Relaxed structures from a DFT study of the reaction O-H* + P(NMe2)3 → O-P(NMe2)2* + HNMe2 (first ligand exchange) on α-cristobalite SiO2(101) with 4.9 single silanols per nm²

They can include metastable forms and reference structures, such as a clean host or a free molecule. Learned potentials proposed many of the starting structures, and made any amorphous part.

A slab (C6H34N3O64PSi32), relaxed in r2SCAN+rVV10 with the first 40 atoms held:
140
Lattice="12.8567 0 0 -2.0524 12.6918 0 0 0 27.5" pbc="T T F"
H 7.08 2.814 6
H 3.353 5.987 6
H -0.375 9.16 6
H 8.755 12.333 6
H 1.73 0.184 6.474
H 10.859 3.357 6.474
H 7.132 6.53 6.474
H 3.405 9.703 6.474
O 5.86 1.102 7.332
O 2.133 4.275 7.332
O 11.262 7.448 7.332
O 7.535 10.621 7.332
Si 6.589 2.542 7.355
Si 2.862 5.715 7.355
Si -0.866 8.888 7.355
Si 8.264 12.061 7.355
Si 2.254 0.295 7.843
O 9.267 0.518 7.773
Si 11.383 3.467 7.843
O 5.539 3.691 7.773
Si 7.656 6.64 7.843
O 1.812 6.864 7.773
Si 3.929 9.813 7.843
O 10.941 10.037 7.773
O 0 2.816 7.898
O 9.129 5.989 7.898
O 5.402 9.162 7.898
O 1.675 12.335 7.898
Si 5.232 0.017 8.345
O 2.383 1.84 8.29
Si 1.505 3.19 8.345
O 11.512 5.013 8.29
Si 10.634 6.363 8.345
O 7.785 8.186 8.29
Si 6.907 9.536 8.345
O 4.058 11.358 8.29
O 7.806 2.577 8.414
O 4.078 5.75 8.414
O 0.351 8.923 8.414
O 9.481 12.096 8.414
Si 9.107 1.721 8.851
O 10.408 2.677 8.863
Si 5.377 4.891 8.856
O 6.68 5.846 8.864
Si 1.649 8.067 8.857
O 2.955 9.017 8.864
Si 10.776 11.238 8.851
O -0.774 12.188 8.866
O 5.276 0.638 9.831
O 1.544 3.828 9.824
O 10.666 7.002 9.824
O 6.912 10.166 9.83
O 10.532 10.672 10.344
O 8.929 1.157 10.354
O 5.182 4.323 10.357
O 1.44 7.525 10.366
O 0.106 2.12 11.204
O 9.175 5.335 11.203
O 1.777 11.644 11.232
Si 4.615 0.369 11.274
Si 0.875 3.547 11.257
Si 9.982 6.738 11.254
O 5.477 8.502 11.272
Si 6.257 9.924 11.283
O 3.586 1.578 11.586
O -0.161 4.738 11.594
O 8.975 7.949 11.596
O 5.247 11.132 11.635
Si 9.399 1.377 11.888
Si 5.642 4.517 11.899
Si 1.9 7.705 11.91
Si 11.042 10.846 11.87
O -0.346 10.207 12.023
O 10.871 0.767 12.143
O 7.122 3.922 12.141
O 3.376 7.095 12.127
O 9.516 2.944 12.266
O 5.739 6.079 12.298
O -1.683 12.404 12.285
O 5.759 0.389 12.414
Si 12.425 1.112 12.361
O 2.024 3.553 12.396
Si 8.666 4.311 12.36
O 11.134 6.715 12.39
Si 4.918 7.467 12.396
O 1.993 9.252 12.368
O 7.435 9.936 12.391
Si 1.174 10.651 12.367
Si 3.348 2.685 12.743
Si -0.396 5.857 12.741
O 8.346 0.609 12.833
O 4.603 3.702 12.838
O 0.86 6.87 12.834
Si 8.743 9.062 12.75
O 10.017 10.058 12.847
Si 5.056 12.262 12.79
O -0.186 1.836 13.808
O 8.896 5.033 13.81
O 1.317 11.467 13.758
O 5.078 8.145 13.867
H 0.731 1.821 14.12
O 3.01 1.921 14.144
H 3.317 1.004 14.201
H -0.44 4.19 14.227
H 9.799 4.978 14.152
O -0.721 5.111 14.155
H 8.658 7.389 14.232
H 5.978 8.251 14.198
O 8.418 8.322 14.165
H 4.523 10.737 14.323
O 4.961 11.59 14.258
H -1.094 8.149 14.581
H 0.949 11.035 14.588
H -1.101 12.237 15.047
H 10.059 11.808 15.308
H 1.234 7.565 15.487
C 11.451 8.122 15.637
H 10.572 8.753 15.741
C -1.85 12.035 15.813
H 11.179 7.093 15.881
H 0.059 0.253 16.408
P 0.071 10.207 16.357
C 0.788 7.625 16.49
N -0.343 8.552 16.544
N -1.42 10.922 16.636
H 2.281 11.747 16.612
H 0.434 6.626 16.755
H 1.559 7.927 17.194
H 9.511 10.352 17.248
C 2.033 11.49 17.642
N 1.119 10.361 17.669
C 10.501 10.547 17.678
H 1.612 12.381 18.13
H 10.84 9.639 18.174
H 2.961 11.228 18.16
H 10.393 11.344 18.423
H 0.123 9.058 18.964
C 0.771 9.931 19.012
H 1.68 9.66 19.559
H 0.26 10.723 19.578

A slab (C6H34N3O64PSi32), relaxed in r2SCAN+rVV10 with the first 40 atoms held:
140
Lattice="12.8567 0 0 -2.0524 12.6918 0 0 0 27.5" pbc="T T F"
H 7.08 2.814 6
H 3.353 5.987 6
H -0.375 9.16 6
H 8.755 12.333 6
H 1.73 0.184 6.474
H 10.859 3.357 6.474
H 7.132 6.53 6.474
H 3.405 9.703 6.474
O 5.86 1.102 7.332
O 2.133 4.275 7.332
O 11.262 7.448 7.332
O 7.535 10.621 7.332
Si 6.589 2.542 7.355
Si 2.862 5.715 7.355
Si -0.866 8.888 7.355
Si 8.264 12.061 7.355
Si 2.254 0.295 7.843
O 9.267 0.518 7.773
Si 11.383 3.467 7.843
O 5.539 3.691 7.773
Si 7.656 6.64 7.843
O 1.812 6.864 7.773
Si 3.929 9.813 7.843
O 10.941 10.037 7.773
O 0 2.816 7.898
O 9.129 5.989 7.898
O 5.402 9.162 7.898
O 1.675 12.335 7.898
Si 5.232 0.017 8.345
O 2.383 1.84 8.29
Si 1.505 3.19 8.345
O 11.512 5.013 8.29
Si 10.634 6.363 8.345
O 7.785 8.186 8.29
Si 6.907 9.536 8.345
O 4.058 11.358 8.29
O 7.806 2.577 8.414
O 4.078 5.75 8.414
O 0.351 8.923 8.414
O 9.481 12.096 8.414
Si 9.106 1.721 8.852
O 10.408 2.677 8.864
Si 5.372 4.891 8.851
O 6.681 5.84 8.866
Si 1.651 8.068 8.855
O 2.956 9.019 8.863
Si 10.776 11.238 8.852
O -0.773 12.188 8.865
O 5.288 0.643 9.827
O 1.545 3.829 9.823
O 10.674 6.971 9.839
O 6.919 10.165 9.831
O 5.128 4.312 10.339
O 10.542 10.675 10.348
O 8.923 1.169 10.36
O 1.458 7.525 10.363
O 0.118 2.116 11.201
O 1.8 11.63 11.211
Si 4.632 0.357 11.268
Si 0.888 3.542 11.262
O 9.186 5.333 11.266
Si 10.027 6.719 11.291
O 5.541 8.459 11.274
Si 6.285 9.898 11.289
O 3.594 1.552 11.589
O -0.144 4.729 11.617
O 9.031 7.943 11.626
O 5.253 11.083 11.656
Si 9.4 1.36 11.895
Si 5.633 4.471 11.866
Si 1.938 7.706 11.9
Si 11.066 10.85 11.869
O 7.109 3.829 12.008
O -0.321 10.208 12.015
O 10.879 0.759 12.121
O 3.414 7.09 12.105
O 9.493 2.919 12.33
Si 8.62 4.276 12.347
O 5.765 6.025 12.289
O -1.665 12.408 12.285
O 5.779 0.368 12.405
Si 12.431 1.109 12.355
O 2.044 3.533 12.392
O 11.177 6.681 12.423
Si 4.962 7.426 12.389
O 2.032 9.254 12.358
O 7.47 9.929 12.39
Si 1.201 10.645 12.353
Si 3.358 2.657 12.748
O 8.365 0.563 12.837
O 4.622 3.666 12.84
Si -0.334 5.846 12.779
O 0.901 6.888 12.829
Si 8.781 9.065 12.763
Si 5.064 12.229 12.795
O 10.049 10.068 12.858
O 1.348 11.471 13.74
O -0.216 1.835 13.805
O 8.745 5.041 13.787
O 5.125 8.088 13.866
H 0.698 1.862 14.125
O 3.027 1.892 14.148
H 3.303 0.963 14.182
H -0.555 4.165 14.213
O -0.47 5.125 14.223
H 6.027 8.217 14.184
O 8.448 8.338 14.184
H 8.759 7.429 14.277
O 4.958 11.582 14.273
H 4.469 10.758 14.355
H -0.969 8.232 14.502
H 8.649 4.51 14.58
H 0.986 11.047 14.577
H -1.063 12.272 15.064
H 10.097 11.827 15.29
H 1.371 7.657 15.47
C -1.3 8.136 15.548
H 11.324 7.085 15.729
H 10.652 8.728 15.666
C -1.821 12.043 15.814
P 0.114 10.226 16.35
H 0.076 0.244 16.433
C 0.879 7.661 16.454
N -0.275 8.562 16.5
N -1.397 10.908 16.608
H 0.536 6.645 16.653
H 2.293 11.8 16.672
H 1.609 7.946 17.207
H 9.527 10.305 17.165
C 10.508 10.493 17.62
N 1.133 10.378 17.684
C 2.036 11.516 17.694
H 10.845 9.572 18.092
H 2.961 11.252 18.216
H 1.601 12.392 18.196
H 10.38 11.264 18.389
H 0.13 9.039 18.933
C 0.771 9.915 19.012
H 1.674 9.637 19.565
H 0.247 10.689 19.589

A slab (C6H34N3O64PSi32), relaxed in r2SCAN+rVV10 with the first 40 atoms held:
140
Lattice="12.8567 0 0 -2.0524 12.6918 0 0 0 27.5" pbc="T T F"
H 7.08 2.814 6
H 3.353 5.987 6
H -0.375 9.16 6
H 8.755 12.333 6
H 1.73 0.184 6.474
H 10.859 3.357 6.474
H 7.132 6.53 6.474
H 3.405 9.703 6.474
O 5.86 1.102 7.332
O 2.133 4.275 7.332
O 11.262 7.448 7.332
O 7.535 10.621 7.332
Si 6.589 2.542 7.355
Si 2.862 5.715 7.355
Si -0.866 8.888 7.355
Si 8.264 12.061 7.355
Si 2.254 0.295 7.843
O 9.267 0.518 7.773
Si 11.383 3.467 7.843
O 5.539 3.691 7.773
Si 7.656 6.64 7.843
O 1.812 6.864 7.773
Si 3.929 9.813 7.843
O 10.941 10.037 7.773
O 0 2.816 7.898
O 9.129 5.989 7.898
O 5.402 9.162 7.898
O 1.675 12.335 7.898
Si 5.232 0.017 8.345
O 2.383 1.84 8.29
Si 1.505 3.19 8.345
O 11.512 5.013 8.29
Si 10.634 6.363 8.345
O 7.785 8.186 8.29
Si 6.907 9.536 8.345
O 4.058 11.358 8.29
O 7.806 2.577 8.414
O 4.078 5.75 8.414
O 0.351 8.923 8.414
O 9.481 12.096 8.414
Si 9.107 1.721 8.851
O 10.408 2.677 8.863
Si 5.377 4.891 8.856
O 6.68 5.846 8.864
Si 1.649 8.067 8.857
O 2.955 9.017 8.864
Si 10.775 11.238 8.85
O -0.774 12.188 8.866
O 5.278 0.639 9.83
O 1.544 3.827 9.824
O 10.667 7.002 9.824
O 6.914 10.165 9.831
O 10.529 10.672 10.343
O 8.93 1.156 10.354
O 5.181 4.324 10.358
O 1.441 7.525 10.366
O 0.107 2.119 11.207
O 9.177 5.333 11.202
O 1.78 11.643 11.227
Si 4.617 0.369 11.273
Si 0.876 3.545 11.259
Si 9.983 6.737 11.254
O 5.481 8.499 11.272
Si 6.26 9.922 11.283
O 3.587 1.576 11.586
O -0.159 4.737 11.597
O 8.975 7.946 11.597
O 5.249 11.128 11.636
Si 9.399 1.375 11.889
Si 5.642 4.516 11.9
Si 1.902 7.706 11.91
Si 11.043 10.843 11.867
O -0.344 10.205 12.012
O 10.872 0.765 12.144
O 7.123 3.922 12.139
O 3.377 7.097 12.128
O 9.516 2.942 12.267
O 5.738 6.077 12.302
O -1.683 12.401 12.284
O 5.761 0.387 12.413
Si 12.426 1.109 12.363
O 2.026 3.551 12.396
Si 8.667 4.31 12.36
O 11.135 6.714 12.39
Si 4.92 7.467 12.397
O 1.995 9.254 12.367
O 7.438 9.935 12.392
Si 1.173 10.651 12.361
Si 3.35 2.682 12.744
Si -0.395 5.858 12.742
O 8.346 0.607 12.833
O 4.605 3.699 12.839
O 0.861 6.872 12.834
Si 8.745 9.06 12.751
O 10.021 10.054 12.846
Si 5.057 12.259 12.79
O -0.184 1.829 13.811
O 8.896 5.032 13.809
O 1.307 11.47 13.751
O 5.081 8.148 13.867
H 0.735 1.815 14.121
O 3.013 1.917 14.143
H 3.312 0.997 14.195
H -0.435 4.195 14.233
H 9.799 4.979 14.152
O -0.72 5.114 14.157
H 8.661 7.387 14.232
H 5.982 8.243 14.2
O 8.421 8.32 14.166
H 4.554 10.714 14.313
O 4.958 11.585 14.257
H -1.154 8.113 14.627
H 0.938 11.028 14.577
H -1.122 12.202 15.041
H 10.044 11.807 15.377
H 1.194 7.511 15.469
C 11.427 8.099 15.693
H 10.555 8.736 15.819
C -1.842 12.022 15.84
H 11.159 7.074 15.957
P 0.083 10.185 16.341
H 0.109 0.25 16.429
C 0.786 7.599 16.486
H 2.313 11.706 16.505
N -0.336 8.536 16.559
N -1.397 10.909 16.655
H 0.436 6.61 16.79
H 1.583 7.913 17.155
H 9.551 10.378 17.35
C 2.109 11.453 17.546
N 1.172 10.345 17.617
C 10.561 10.558 17.738
H 3.055 11.171 18.018
H 1.732 12.352 18.053
H 10.905 9.648 18.226
H 10.497 11.361 18.482
H 0.213 9.058 18.955
C 0.882 9.917 18.974
H 1.81 9.622 19.474
H 0.419 10.717 19.567

A slab (C6H34N3O64PSi32), relaxed in r2SCAN+rVV10 with the first 40 atoms held:
140
Lattice="12.8567 0 0 -2.0524 12.6918 0 0 0 27.5" pbc="T T F"
H 7.08 2.814 6
H 3.353 5.987 6
H -0.375 9.16 6
H 8.755 12.333 6
H 1.73 0.184 6.474
H 10.859 3.357 6.474
H 7.132 6.53 6.474
H 3.405 9.703 6.474
O 5.86 1.102 7.332
O 2.133 4.275 7.332
O 11.262 7.448 7.332
O 7.535 10.621 7.332
Si 6.589 2.542 7.355
Si 2.862 5.715 7.355
Si -0.866 8.888 7.355
Si 8.264 12.061 7.355
Si 2.254 0.294 7.843
O 9.266 0.518 7.774
Si 11.383 3.467 7.843
O 5.539 3.691 7.774
Si 7.656 6.64 7.843
O 1.812 6.864 7.774
Si 3.929 9.813 7.843
O 10.942 10.037 7.774
O 0 2.816 7.898
O 9.129 5.989 7.898
O 5.402 9.162 7.898
O 1.675 12.335 7.898
Si 5.232 0.017 8.345
O 2.383 1.84 8.29
Si 1.505 3.19 8.345
O 11.512 5.013 8.29
Si 10.634 6.363 8.345
O 7.785 8.186 8.29
Si 6.907 9.536 8.345
O 4.058 11.358 8.29
O 7.806 2.577 8.414
O 4.078 5.75 8.414
O 0.351 8.923 8.414
O 9.48 12.096 8.414
Si 10.774 11.237 8.85
Si 9.11 1.72 8.853
O 10.408 2.679 8.863
Si 5.378 4.893 8.856
O 6.681 5.847 8.863
Si 1.65 8.065 8.855
O 2.953 9.02 8.863
O -0.774 12.187 8.866
O 1.523 3.857 9.806
O 10.666 7.01 9.821
O 6.957 10.178 9.818
O 5.217 0.617 9.852
O 10.518 10.664 10.336
O 8.951 1.154 10.359
O 5.199 4.337 10.366
O 1.461 7.491 10.354
O 0.142 2.142 11.231
Si 0.873 3.588 11.249
O 9.203 5.347 11.225
O 5.462 8.534 11.219
Si 6.27 9.939 11.249
Si 4.605 0.415 11.337
Si 9.993 6.761 11.258
O 1.746 11.706 11.393
O -0.184 4.763 11.59
O 8.971 7.963 11.594
O 5.269 11.165 11.552
O 3.631 1.653 11.699
Si 9.436 1.376 11.891
Si 5.677 4.564 11.899
Si 1.928 7.694 11.893
Si 11.046 10.838 11.855
O -0.352 10.171 11.977
O 3.408 7.095 12.132
O 10.912 0.785 12.158
O 7.145 3.947 12.157
O 9.528 2.944 12.266
O 2.051 3.663 12.342
O 5.801 6.134 12.267
O 2.034 9.252 12.294
O -1.653 12.396 12.251
O 5.804 0.413 12.43
Si 12.475 1.111 12.376
Si 8.695 4.318 12.374
O 11.148 6.767 12.392
Si 4.947 7.501 12.362
O 7.417 9.942 12.389
Si 1.142 10.6 12.418
Si -0.392 5.891 12.736
Si 8.737 9.079 12.746
Si 5.092 12.25 12.743
O 8.385 0.593 12.835
Si 3.352 2.814 12.803
O 0.886 6.877 12.827
O 10.008 10.074 12.838
O 4.635 3.805 12.876
O -0.105 1.793 13.833
O 8.932 5.014 13.834
O 5.153 8.217 13.819
O 1.063 11.141 13.932
H 0.827 1.813 14.107
H 6.064 8.224 14.146
H 4.867 10.517 14.123
O 2.91 2.222 14.23
H 9.846 4.987 14.152
O -0.741 5.162 14.154
O 8.389 8.341 14.157
O 4.955 11.477 14.163
H -0.378 4.278 14.287
H 8.709 7.438 14.267
H 1.819 11.442 14.468
H 5.957 1.242 14.888
H 3.502 1.904 14.981
H 5.682 2.928 15.357
H -0.527 12.483 15.526
C 5.733 1.901 15.726
H 1.837 1.354 16.311
N 4.436 1.53 16.312
C 1.675 0.294 16.491
H 6.545 1.829 16.459
H 4.567 11.082 16.528
P 2.288 12.492 16.525
H 0.184 10.395 16.801
H 3.901 3.43 17.016
H 0.761 0.188 17.078
N 0.73 12.413 17.262
C 4.092 2.431 17.416
C 4.451 11.272 17.593
C 0.396 11.043 17.663
N 3.252 12.058 17.824
H 3.201 2.074 17.928
H 5.342 11.807 17.941
H 4.911 2.502 18.142
H 4.399 10.314 18.126
H 1.213 10.605 18.235
H -0.493 11.073 18.296
C 3.034 12.431 19.208
H 4.126 0.241 19.311
H 5.881 0.401 19.572
H 3.025 11.538 19.846

A slab (C4H27N2O64PSi32), relaxed in r2SCAN+rVV10 with the first 40 atoms held:
130
Lattice="12.8567 0 0 -2.0524 12.6918 0 0 0 27.5" pbc="T T F"
H 7.08 2.814 6
H 3.353 5.987 6
H -0.375 9.16 6
H 8.755 12.333 6
H 1.73 0.184 6.474
H 10.859 3.357 6.474
H 7.132 6.53 6.474
H 3.405 9.703 6.474
O 5.86 1.102 7.332
O 2.133 4.275 7.332
O 11.262 7.448 7.332
O 7.535 10.621 7.332
Si 6.589 2.542 7.355
Si 2.862 5.715 7.355
Si -0.866 8.888 7.355
Si 8.264 12.061 7.355
Si 2.254 0.295 7.843
O 9.267 0.518 7.773
Si 11.383 3.467 7.843
O 5.539 3.691 7.773
Si 7.656 6.64 7.843
O 1.812 6.864 7.773
Si 3.929 9.813 7.843
O 10.941 10.037 7.773
O 0 2.816 7.898
O 9.129 5.989 7.898
O 5.402 9.162 7.898
O 1.675 12.335 7.898
Si 5.232 0.017 8.345
O 2.383 1.84 8.29
Si 1.505 3.19 8.345
O 11.512 5.013 8.29
Si 10.634 6.363 8.345
O 7.785 8.186 8.29
Si 6.907 9.536 8.345
O 4.058 11.358 8.29
O 7.806 2.577 8.414
O 4.078 5.75 8.414
O 0.351 8.923 8.414
O 9.481 12.096 8.414
Si 9.11 1.722 8.85
Si 10.771 11.238 8.844
O 10.409 2.68 8.861
Si 5.377 4.89 8.856
O 6.68 5.846 8.864
Si 1.648 8.064 8.852
O 2.953 9.018 8.866
O -0.772 12.182 8.868
O 5.264 0.633 9.843
O 1.545 3.837 9.818
O 10.683 7.01 9.819
O 6.921 10.146 9.84
O 10.482 10.67 10.326
O 8.959 1.152 10.351
O 5.185 4.308 10.352
O 1.438 7.497 10.353
O 0.193 2.079 11.213
O 9.232 5.312 11.185
O 1.819 11.604 11.225
Si 4.643 0.341 11.304
Si 0.919 3.527 11.265
Si 10.019 6.724 11.254
O 5.52 8.493 11.33
Si 6.307 9.911 11.314
O -0.146 4.686 11.632
O 8.996 7.914 11.615
O 3.603 1.515 11.694
O 5.32 11.129 11.677
O -0.331 10.14 11.849
Si 11.056 10.808 11.826
Si 9.462 1.368 11.876
Si 5.684 4.49 11.884
Si 1.935 7.644 11.885
O 10.936 0.754 12.12
O 7.171 3.893 12.083
O 3.411 7.034 12.068
O 9.579 2.935 12.258
Si 8.709 4.29 12.336
O 5.782 6.049 12.288
O 2.021 9.198 12.342
Si 1.162 10.561 12.267
O -1.628 12.351 12.275
O 5.788 0.33 12.444
Si 12.494 1.07 12.362
O 2.092 3.569 12.371
O 11.18 6.709 12.381
Si 4.94 7.425 12.406
O 7.497 9.911 12.411
O 8.41 0.613 12.824
Si 3.385 2.687 12.797
O 4.676 3.664 12.842
Si -0.37 5.832 12.751
O 0.907 6.824 12.833
Si 8.799 9.027 12.776
O 10.085 10.014 12.844
Si 5.123 12.262 12.829
O 1.107 11.296 13.717
O -0.107 1.768 13.816
O 8.901 5.018 13.788
O 5.001 8.032 13.908
H 0.823 1.814 14.091
O 2.971 2.082 14.239
H 9.793 4.967 14.157
O -0.713 5.141 14.187
H 8.646 7.344 14.23
O 8.535 8.303 14.203
H 5.833 8.404 14.22
H -0.389 4.243 14.321
O 5.062 11.643 14.312
H 3.351 1.268 14.644
H 4.187 11.35 14.642
H -0.062 8.407 14.848
H -0.659 10.046 15.125
P 1.979 11.111 15.088
H -0.677 12.316 15.158
H 2.207 7.811 15.426
C -0.037 9.257 15.54
N 1.335 9.712 15.729
N 1.3 12.493 15.856
C 2.251 8.651 16.129
H 3.274 9.026 16.146
C -0.146 12.547 16.081
H 1.633 0.867 16.389
H -0.47 8.935 16.492
H 5.169 0.136 16.858
H -0.462 11.851 16.867
C 4.097 0.194 17.054
H 1.994 8.283 17.127
H 3.845 1.226 17.307
H 1.808 12.249 17.916

A slab (C4H27N2O64PSi32), relaxed in r2SCAN+rVV10 with the first 40 atoms held:
130
Lattice="12.8567 0 0 -2.0524 12.6918 0 0 0 27.5" pbc="T T F"
H 7.08 2.814 6
H 3.353 5.987 6
H -0.375 9.16 6
H 8.755 12.333 6
H 1.73 0.184 6.474
H 10.859 3.357 6.474
H 7.132 6.53 6.474
H 3.405 9.703 6.474
O 5.86 1.102 7.332
O 2.133 4.275 7.332
O 11.262 7.448 7.332
O 7.535 10.621 7.332
Si 6.589 2.542 7.355
Si 2.862 5.715 7.355
Si -0.866 8.888 7.355
Si 8.264 12.061 7.355
Si 2.254 0.295 7.843
O 9.267 0.518 7.773
Si 11.383 3.467 7.843
O 5.539 3.691 7.773
Si 7.656 6.64 7.843
O 1.812 6.864 7.773
Si 3.929 9.813 7.843
O 10.941 10.037 7.773
O 0 2.816 7.898
O 9.129 5.989 7.898
O 5.402 9.162 7.898
O 1.675 12.335 7.898
Si 5.232 0.017 8.345
O 2.383 1.84 8.29
Si 1.505 3.19 8.345
O 11.512 5.013 8.29
Si 10.634 6.363 8.345
O 7.785 8.186 8.29
Si 6.907 9.536 8.345
O 4.058 11.358 8.29
O 7.806 2.577 8.414
O 4.078 5.75 8.414
O 0.351 8.923 8.414
O 9.481 12.096 8.414
Si 10.773 11.239 8.841
Si 9.108 1.719 8.853
O 10.408 2.677 8.862
Si 5.376 4.892 8.858
O 6.681 5.845 8.864
Si 1.648 8.065 8.852
O 2.953 9.017 8.866
O -0.771 12.184 8.867
O 5.264 0.632 9.845
O 1.547 3.844 9.814
O 10.655 6.999 9.828
O 6.967 10.142 9.835
O 10.495 10.67 10.323
O 8.949 1.139 10.351
O 5.173 4.333 10.362
O 1.427 7.509 10.354
O 0.171 2.095 11.195
O 1.831 11.592 11.222
Si 4.648 0.332 11.306
Si 0.912 3.535 11.257
O 9.249 5.308 11.254
Si 10.022 6.729 11.285
O 5.528 8.48 11.288
Si 6.335 9.887 11.291
O -0.143 4.698 11.629
O 5.33 11.105 11.609
O 3.611 1.499 11.714
O 9.005 7.921 11.664
Si 11.072 10.829 11.818
Si 9.45 1.338 11.88
Si 5.674 4.493 11.898
Si 1.945 7.644 11.88
O -0.321 10.147 11.86
O 3.426 7.039 12.025
O 10.933 0.737 12.111
O 7.156 3.884 12.07
O -1.604 12.377 12.249
Si 12.488 1.08 12.345
O 9.548 2.901 12.27
O 5.767 6.044 12.346
Si 1.175 10.558 12.273
O 5.799 0.3 12.445
O 2.087 3.559 12.36
Si 8.692 4.267 12.371
O 11.21 6.73 12.383
Si 4.951 7.435 12.39
O 2.034 9.195 12.358
O 7.488 9.886 12.422
O 8.415 0.545 12.829
Si 3.376 2.681 12.802
O 4.666 3.657 12.849
Si -0.354 5.839 12.757
O 0.935 6.818 12.839
Si 8.826 9.058 12.811
O 10.091 10.067 12.843
Si 5.125 12.199 12.788
O 1.128 11.309 13.717
O -0.12 1.779 13.799
O 8.816 4.932 13.847
O 5.114 8.059 13.88
H 5.137 9.016 13.998
H 0.81 1.835 14.073
O 2.946 2.092 14.246
O -0.683 5.145 14.192
H 9.707 5.065 14.193
O 5.02 11.43 14.209
H -0.418 4.224 14.299
O 8.735 8.421 14.293
H 8.123 7.691 14.428
H 4.133 11.386 14.634
H 3.302 1.273 14.663
H 0.039 8.355 14.872
H -0.622 9.981 15.067
P 1.961 11.162 15.112
H -0.732 12.278 15.078
H 2.338 7.881 15.483
C 0.014 9.23 15.531
N 1.364 9.739 15.741
N 1.209 12.515 15.859
C -0.247 12.525 16.023
C 2.309 8.723 16.185
H 1.489 0.835 16.318
H 3.311 9.147 16.255
H -0.438 8.93 16.48
H -0.574 11.818 16.795
H 5.022 0.208 16.942
C 3.941 0.233 17.09
H 2.024 8.344 17.17
H 3.648 1.256 17.333
H 1.634 12.278 17.938

A slab (C4H27N2O64PSi32), relaxed in r2SCAN+rVV10 with the first 40 atoms held:
130
Lattice="12.8567 0 0 -2.0524 12.6918 0 0 0 27.5" pbc="T T F"
H 7.08 2.814 6
H 3.353 5.987 6
H -0.375 9.16 6
H 8.755 12.333 6
H 1.73 0.184 6.474
H 10.859 3.357 6.474
H 7.132 6.53 6.474
H 3.405 9.703 6.474
O 5.86 1.102 7.332
O 2.133 4.275 7.332
O 11.262 7.448 7.332
O 7.535 10.621 7.332
Si 6.589 2.542 7.355
Si 2.862 5.715 7.355
Si -0.866 8.888 7.355
Si 8.264 12.061 7.355
Si 2.254 0.295 7.843
O 9.267 0.518 7.773
Si 11.383 3.467 7.843
O 5.539 3.691 7.773
Si 7.656 6.64 7.843
O 1.812 6.864 7.773
Si 3.929 9.813 7.843
O 10.941 10.037 7.773
O 0 2.816 7.898
O 9.129 5.989 7.898
O 5.402 9.162 7.898
O 1.675 12.335 7.898
Si 5.232 0.017 8.345
O 2.383 1.84 8.29
Si 1.505 3.19 8.345
O 11.512 5.013 8.29
Si 10.634 6.363 8.345
O 7.785 8.186 8.29
Si 6.907 9.536 8.345
O 4.058 11.358 8.29
O 7.806 2.577 8.414
O 4.078 5.75 8.414
O 0.351 8.923 8.414
O 9.481 12.096 8.414
Si 1.645 8.059 8.841
Si 10.78 11.24 8.847
Si 9.108 1.719 8.856
O 10.408 2.677 8.862
Si 5.377 4.894 8.858
O 6.681 5.847 8.863
O 2.947 9.018 8.867
O -0.772 12.192 8.864
O 5.231 0.632 9.847
O 1.53 3.865 9.802
O 10.651 7.01 9.823
O 6.954 10.16 9.83
O 1.407 7.412 10.3
O 10.583 10.676 10.347
O 8.95 1.145 10.358
O 5.188 4.353 10.37
O 0.15 2.16 11.222
Si 0.881 3.606 11.245
Si 4.622 0.423 11.328
O 9.229 5.359 11.272
Si 10.008 6.777 11.281
O 5.46 8.546 11.267
Si 6.297 9.934 11.282
O 1.744 11.717 11.348
O -0.177 4.773 11.596
O 9 7.986 11.634
O 5.313 11.17 11.6
O 3.624 1.635 11.709
Si 1.947 7.612 11.807
Si 9.438 1.366 11.891
Si 5.681 4.567 11.903
Si 11.091 10.88 11.868
O 3.419 6.988 11.977
O 10.924 0.777 12.138
O 7.148 3.933 12.111
O 2.087 9.192 12.109
O -0.311 10.206 12.071
O 9.533 2.935 12.256
O 2.063 3.685 12.337
O 5.805 6.128 12.31
Si 1.242 10.539 12.327
O -1.604 12.441 12.258
O 5.796 0.399 12.44
Si 12.477 1.136 12.367
Si 8.69 4.306 12.386
O 11.19 6.797 12.386
Si 4.916 7.476 12.359
O 7.442 9.909 12.421
Si -0.373 5.903 12.743
O 8.401 0.581 12.847
Si 3.354 2.82 12.789
O 0.922 6.876 12.821
Si 8.8 9.106 12.794
O 10.039 10.146 12.844
Si 5.092 12.251 12.79
O 4.641 3.791 12.869
O -0.13 1.829 13.824
O 5.013 8.11 13.85
O 8.849 4.957 13.867
O 1.548 10.924 13.868
H 5.037 9.069 13.959
H 0.803 1.909 14.085
O 2.9 2.233 14.23
H 9.75 5.083 14.19
O -0.705 5.192 14.169
O 4.928 11.446 14.181
H -0.402 4.285 14.289
O 8.725 8.449 14.269
H 8.179 7.666 14.383
H 3.253 1.369 14.552
H 4.127 11.568 14.751
P 1.364 11.942 15.101
H 0.254 9.339 15.291
H 2.742 9.388 15.327
H -1.431 9.871 15.294
C -0.468 9.97 15.806
N -0.033 11.361 15.795
H -1.947 12.241 15.806
N 2.77 11.401 15.94
C 2.938 9.972 16.224
H 1.437 0.624 16.273
C -0.998 12.297 16.35
H 3.971 9.791 16.531
H -0.583 9.606 16.832
H 4.981 0.589 16.865
H 2.274 9.637 17.03
C 3.076 12.227 17.109
H -1.189 12.081 17.406
H 4.12 12.079 17.391
H 2.444 11.974 17.97
